Relaxed structures: Fm-3m PrH2(110) on P63mc AlN(11-20)

4 cells of PrH2(110) on 3 of AlN(11-20), with [001] along [1-100]; the film is strained by −3.1% and −4.8% in the plane and +2.1% along its normal. The learned potential PET-MAD placed the film on the substrate, for up to three pairs of terminations. DFT then relaxed up to 6 Å on each side of the interface, with the rest of the substrate held and the rest of the film rigid, and the same atoms of each slab alone.

The interface (72 Al, 48 H, 72 N and 24 Pr atoms), relaxed in r2SCAN+rVV10:
216
Lattice="0 5.3721 0 -14.9154 0 0 0 0 43.2" pbc="T T F"
N -11.808 0.896 7.034
N -6.837 0.896 7.034
N -1.865 0.896 7.034
N -14.293 4.478 7.035
N -9.321 4.478 7.035
N -4.349 4.478 7.035
Al -10.046 0.734 7.205
Al -5.074 0.734 7.205
Al -0.102 0.734 7.205
Al -12.53 4.64 7.202
Al -7.559 4.64 7.202
Al -2.587 4.64 7.202
Al -12.428 1.804 8.518
Al -7.456 1.804 8.518
Al -2.484 1.804 8.518
Al -9.943 3.568 8.517
Al -4.971 3.568 8.517
Al 0.001 3.568 8.517
N -14.324 1.79 8.555
N -9.353 1.79 8.555
N -4.381 1.79 8.555
N -11.838 3.582 8.553
N -6.867 3.582 8.553
N -1.895 3.582 8.553
N -11.853 0.905 10.11
Al -9.953 0.891 10.129
N -6.881 0.905 10.11
Al -4.981 0.891 10.129
N -1.909 0.905 10.11
Al -0.009 0.891 10.129
N -14.338 4.468 10.11
Al -12.438 4.482 10.129
N -9.366 4.468 10.11
Al -7.466 4.482 10.129
N -4.395 4.468 10.11
Al -2.494 4.482 10.129
N -14.333 1.79 11.663
Al -12.438 1.794 11.665
N -9.361 1.79 11.663
Al -7.466 1.794 11.665
N -4.39 1.79 11.663
Al -2.494 1.794 11.665
N -11.848 3.582 11.662
Al -9.952 3.579 11.664
N -6.876 3.582 11.662
Al -4.98 3.579 11.664
N -1.904 3.582 11.662
Al -0.009 3.579 11.664
N -11.849 0.895 13.211
Al -9.952 0.895 13.211
N -6.878 0.895 13.211
Al -4.98 0.895 13.211
N -1.906 0.895 13.211
Al -0.008 0.895 13.211
N -14.335 4.477 13.211
Al -12.438 4.477 13.211
N -9.364 4.477 13.211
Al -7.466 4.477 13.211
N -4.392 4.477 13.211
Al -2.494 4.477 13.211
N -14.335 1.791 14.762
Al -12.438 1.791 14.762
N -9.364 1.791 14.762
Al -7.466 1.791 14.762
N -4.392 1.791 14.762
Al -2.494 1.791 14.762
N -11.849 3.581 14.762
Al -9.952 3.581 14.762
N -6.878 3.581 14.762
Al -4.98 3.581 14.762
N -1.906 3.581 14.762
Al -0.008 3.581 14.762
N -11.849 0.895 16.313
Al -9.952 0.895 16.313
N -6.878 0.895 16.313
Al -4.98 0.895 16.313
N -1.906 0.895 16.313
Al -0.008 0.895 16.313
N -14.335 4.477 16.313
Al -12.438 4.477 16.313
N -9.364 4.477 16.313
Al -7.466 4.477 16.313
N -4.392 4.477 16.313
Al -2.494 4.477 16.313
N -14.335 1.791 17.864
Al -12.438 1.791 17.864
N -9.364 1.791 17.864
Al -7.466 1.791 17.864
N -4.392 1.791 17.864
Al -2.494 1.791 17.864
N -11.849 3.581 17.864
Al -9.952 3.581 17.864
N -6.878 3.581 17.864
Al -4.98 3.581 17.864
N -1.906 3.581 17.864
Al -0.008 3.581 17.864
N -11.846 0.911 19.423
Al -9.947 0.89 19.41
N -6.881 0.889 19.427
Al -4.985 0.88 19.418
N -1.907 0.901 19.41
Al -0.009 0.903 19.415
N -14.339 4.483 19.427
Al -12.442 4.492 19.418
N -9.365 4.471 19.41
Al -7.467 4.469 19.415
N -4.388 4.461 19.423
Al -2.49 4.482 19.41
Al -2.498 1.808 20.945
Al -9.956 3.564 20.945
N -4.399 1.743 20.988
N -14.33 1.806 20.953
Al -12.441 1.833 20.958
N -9.363 1.771 20.966
Al -7.459 1.776 20.997
Al -4.984 3.539 20.958
N -11.857 3.629 20.988
N -6.872 3.566 20.953
N -1.905 3.601 20.966
Al -0.001 3.596 20.997
Al -9.963 0.846 22.501
Al -14.903 0.915 22.519
N -1.874 0.933 22.486
N -9.332 4.44 22.486
Al -7.446 4.457 22.519
Al -2.505 4.527 22.501
Al -4.976 0.804 22.567
N -6.878 0.881 22.586
N -11.862 0.984 22.551
N -4.404 4.388 22.551
N -14.336 4.492 22.587
Al -12.434 4.568 22.567
Al -2.463 1.982 23.911
Al -9.92 3.391 23.911
N -14.325 1.856 24.006
Al -12.501 2.099 23.959
Al -5.043 3.273 23.959
N -6.867 3.516 24.006
N -9.446 1.648 24.073
N -4.252 1.616 24.078
Al -7.588 1.811 24.145
Al -0.131 3.562 24.145
N -1.988 3.725 24.073
N -11.71 3.757 24.078
H -1.715 1.468 25.432
H -9.173 3.905 25.433
H -12.299 1.614 25.626
H -4.841 3.759 25.626
Pr -10.638 0.146 25.917
Pr -3.18 5.227 25.917
Pr -14.332 0.503 26.089
Pr -6.874 4.87 26.089
H -5.105 0.722 26.604
H -12.562 4.65 26.603
H -8.796 0.316 27.171
H -1.338 5.057 27.172
H -10.787 1.349 27.937
H -3.127 1.283 27.886
H -3.33 4.025 27.937
H -10.585 4.09 27.886
Pr -5.115 2.5 28.04
Pr -12.573 2.874 28.04
H -6.936 1.132 28.078
Pr -8.773 2.526 28.064
Pr -1.316 2.847 28.064
H -14.393 4.242 28.078
H -14.429 1.42 28.167
H -6.972 3.954 28.167
Pr -10.707 0.006 30.049
H -8.809 1.37 30.02
H -1.386 1.446 29.986
H -12.533 1.456 29.998
H -8.843 3.927 29.986
H -5.076 3.917 29.998
H -1.352 4.004 30.02
Pr -3.249 5.367 30.049
Pr -14.394 0.05 30.102
H -5.096 1.381 30.051
H -12.554 3.992 30.051
Pr -6.937 5.323 30.102
H -14.42 1.249 32.025
H -10.691 1.249 32.025
H -6.962 1.249 32.025
H -3.233 1.249 32.025
Pr -12.553 2.686 32.01
Pr -8.824 2.686 32.01
Pr -5.095 2.686 32.01
Pr -1.366 2.686 32.01
H -14.423 4.125 32.024
H -10.694 4.125 32.024
H -6.965 4.125 32.024
H -3.236 4.125 32.024
Pr -14.42 0.002 34.089
Pr -10.691 0.002 34.089
Pr -6.962 0.002 34.089
Pr -3.233 0.002 34.089
H -12.559 1.431 34.066
H -8.831 1.431 34.066
H -5.102 1.431 34.066
H -1.373 1.431 34.066
H -12.557 3.944 34.071
H -8.829 3.944 34.071
H -5.1 3.944 34.071
H -1.371 3.944 34.071
Pr -12.552 2.689 35.953
Pr -8.823 2.689 35.953
Pr -5.094 2.689 35.953
Pr -1.365 2.689 35.953
H -14.419 1.304 36.196
H -10.69 1.304 36.196
H -6.961 1.304 36.196
H -3.233 1.304 36.196
H -14.421 4.065 36.181
H -10.692 4.065 36.181
H -6.963 4.065 36.181
H -3.235 4.065 36.181

The strained slab of Fm-3m PrH2(110) alone (48 H and 24 Pr atoms), relaxed in r2SCAN+rVV10:
72
Lattice="0 5.3721 0 -14.9154 0 0 0 0 24" pbc="T T F"
H -12.57 1.374 6.981
H -8.841 1.374 6.98
H -5.112 1.374 6.98
H -1.383 1.374 6.98
H -12.57 3.999 6.98
H -8.841 3.999 6.98
H -5.112 3.999 6.98
H -1.383 3.999 6.98
Pr -14.434 0 7.209
Pr -10.705 0 7.209
Pr -6.976 0.001 7.209
Pr -3.248 0.001 7.209
H -14.434 1.294 9.024
H -10.705 1.294 9.024
H -6.976 1.295 9.024
H -3.247 1.295 9.024
Pr -12.57 2.686 9.013
Pr -8.841 2.686 9.013
Pr -5.112 2.686 9.014
Pr -1.383 2.686 9.014
H -14.434 4.078 9.023
H -10.705 4.078 9.023
H -6.976 4.078 9.023
H -3.247 4.078 9.023
Pr -14.433 0 11.035
Pr -10.704 0 11.035
Pr -6.975 0 11.035
Pr -3.246 0 11.035
H -12.568 1.419 11.043
H -8.84 1.419 11.043
H -5.111 1.419 11.043
H -1.382 1.419 11.043
H -12.569 3.953 11.044
H -8.84 3.953 11.044
H -5.111 3.953 11.044
H -1.382 3.953 11.044
H -14.433 1.248 13.033
H -10.704 1.248 13.033
H -6.976 1.248 13.033
H -3.247 1.248 13.033
Pr -12.566 2.685 13.018
Pr -8.837 2.685 13.018
Pr -5.108 2.685 13.018
Pr -1.38 2.685 13.018
H -14.436 4.124 13.033
H -10.707 4.124 13.033
H -6.978 4.124 13.033
H -3.249 4.124 13.033
Pr -14.433 0 15.097
Pr -10.704 0 15.097
Pr -6.975 0 15.097
Pr -3.247 0 15.097
H -12.573 1.429 15.075
H -8.844 1.429 15.075
H -5.115 1.429 15.075
H -1.386 1.429 15.075
H -12.571 3.943 15.079
H -8.842 3.943 15.079
H -5.113 3.943 15.079
H -1.384 3.943 15.079
Pr -12.565 2.688 16.961
Pr -8.836 2.688 16.961
Pr -5.107 2.688 16.961
Pr -1.378 2.688 16.961
H -14.432 1.303 17.205
H -10.704 1.303 17.205
H -6.975 1.303 17.205
H -3.246 1.303 17.205
H -14.434 4.064 17.19
H -10.706 4.064 17.19
H -6.977 4.064 17.19
H -3.248 4.064 17.19
